Relaxed crystal structures

Tl2MoCl6 (I4/mmm), relaxed in r2SCAN+rVV10:
{"group": "I4/mmm", "cell": {"a": 6.774, "c": 10.138}, "sites": [["Tl", "4d", 0, 0.5, 0.25], ["Mo", "2a", 0, 0, 0], ["Cl", "4e", 0, 0, 0.2385], ["Cl", "8h", 0.2465, 0.2465, 0]]}

Tl2CrCl4 (Cmce), relaxed in r2SCAN+rVV10:
{"group": "Cmce", "cell": {"a": 15.494, "b": 7.006, "c": 7.006}, "sites": [["Cr", "4a", 0, 0, 0], ["Tl", "8d", 0.3595, 0, 0], ["Cl", "8d", 0.1565, 0, 0], ["Cl", "8f", 0, 0.2408, 0.2408]]}

MnMoCl6 (R-3), relaxed in r2SCAN+rVV10:
{"group": "R-3", "cell": {"a": 6.072, "c": 16.64}, "sites": [["Mo", "3a", 0, 0, 0], ["Mn", "3b", 0, 0, 0.5], ["Cl", "18f", 0.3231, 0.3198, 0.0821]]}

TlCrCl3 (Imma), relaxed in r2SCAN+rVV10:
{"group": "Imma", "cell": {"a": 6.938, "b": 9.816, "c": 6.945}, "sites": [["Tl", "4e", 0, 0.25, 0.5001], ["Cr", "4a", 0, 0, 0], ["Cl", "4e", 0, 0.25, 0.0143], ["Cl", "8g", 0.25, 0.5072, 0.25]]}

Mn2MoCl7 (C2), relaxed in r2SCAN+rVV10:
{"group": "C2", "cell": {"a": 6.234, "b": 24.995, "c": 5.752, "beta": 88.08}, "sites": [["Mo", "2a", 0, 0, 0], ["Mo", "2a", 0, 0.7033, 0], ["Mn", "2a", 0, 0.2784, 0], ["Mn", "2a", 0, 0.854, 0], ["Mn", "2a", 0, 0.4318, 0], ["Mn", "2b", 0, 0.1284, 0.5], ["Cl", "4c", 0.3119, 0.996, 0.2431], ["Cl", "4c", 0.8252, 0.0657, 0.2464], ["Cl", "4c", 0.3323, 0.1376, 0.2499], ["Cl", "4c", 0.8175, 0.2083, 0.2461], ["Cl", "4c", 0.3327, 0.2769, 0.2414], ["Cl", "4c", 0.8278, 0.3521, 0.2369], ["Cl", "4c", 0.3324, 0.4263, 0.2466]]}

Mn2MoCl7 (C2), relaxed in r2SCAN+rVV10:
{"group": "C2", "cell": {"a": 6.259, "b": 25.275, "c": 5.85, "beta": 90.06}, "sites": [["Mo", "2a", 0, 0, 0], ["Mo", "2a", 0, 0.7102, 0], ["Mn", "2a", 0, 0.2834, 0], ["Mn", "2a", 0, 0.8571, 0], ["Mn", "2a", 0, 0.4348, 0], ["Mn", "2a", 0, 0.131, 0], ["Cl", "4c", 0.3175, 0.9973, 0.2424], ["Cl", "4c", 0.8399, 0.0657, 0.2458], ["Cl", "4c", 0.3286, 0.1453, 0.2352], ["Cl", "4c", 0.8263, 0.212, 0.2377], ["Cl", "4c", 0.3383, 0.2824, 0.2409], ["Cl", "4c", 0.8339, 0.3555, 0.2334], ["Cl", "4c", 0.3374, 0.4282, 0.244]]}

Mn2MoCl7 (P1), relaxed in r2SCAN+rVV10:
{"group": "P1", "cell": {"a": 6.269, "b": 13.031, "c": 8.029, "alpha": 46.64, "beta": 97.52, "gamma": 103.86}, "sites": [["Mo", "1a", 0, 0, 0], ["Mo", "1a", 0.7101, 0.4207, 0.0006], ["Mn", "1a", 0.285, 0.5674, 0.0003], ["Mn", "1a", 0.8563, 0.7134, 0.0002], ["Mn", "1a", 0.4335, 0.869, -0.0021], ["Mn", "1a", 0.1321, 0.2646, -0.0008], ["Cl", "1a", 0.3035, 0.8904, 0.2424], ["Cl", "1a", 0.6911, 0.0985, 0.759], ["Cl", "1a", 0.8985, 0.0257, 0.2487], ["Cl", "1a", 0.234, 0.2386, 0.751], ["Cl", "1a", 0.4624, 0.1899, 0.235], ["Cl", "1a", 0.827, 0.392, 0.7638], ["Cl", "1a", 0.0272, 0.3225, 0.236], ["Cl", "1a", 0.3981, 0.5268, 0.7607], ["Cl", "1a", 0.6095, 0.4607, 0.2425], ["Cl", "1a", 0.9552, 0.6669, 0.7611], ["Cl", "1a", 0.1787, 0.6122, 0.2324], ["Cl", "1a", 0.5331, 0.8114, 0.7669], ["Cl", "1a", 0.7549, 0.7528, 0.2441], ["Cl", "1a", 0.101, 0.9624, 0.7545]]}

Mn2MoCl7 (C2), relaxed in r2SCAN+rVV10:
{"group": "C2", "cell": {"a": 6.297, "b": 25.206, "c": 6.229, "beta": 110.42}, "sites": [["Mo", "2b", 0, 0.498, 0.5], ["Mo", "2a", 0, 0.2869, 0], ["Mn", "2a", 0, 0.57, 0], ["Mn", "2a", 0, 0.1437, 0], ["Mn", "2a", 0, 0.7217, 0], ["Mn", "2a", 0, 0.4181, 0], ["Cl", "4c", 0.7371, -0.0012, 0.2581], ["Cl", "4c", 0.2609, 0.0704, 0.2502], ["Cl", "4c", 0.7518, 0.1424, 0.23], ["Cl", "4c", 0.2472, 0.2151, 0.2448], ["Cl", "4c", 0.7669, 0.2842, 0.2408], ["Cl", "4c", 0.2474, 0.3527, 0.244], ["Cl", "4c", 0.7671, 0.4328, 0.2484]]}
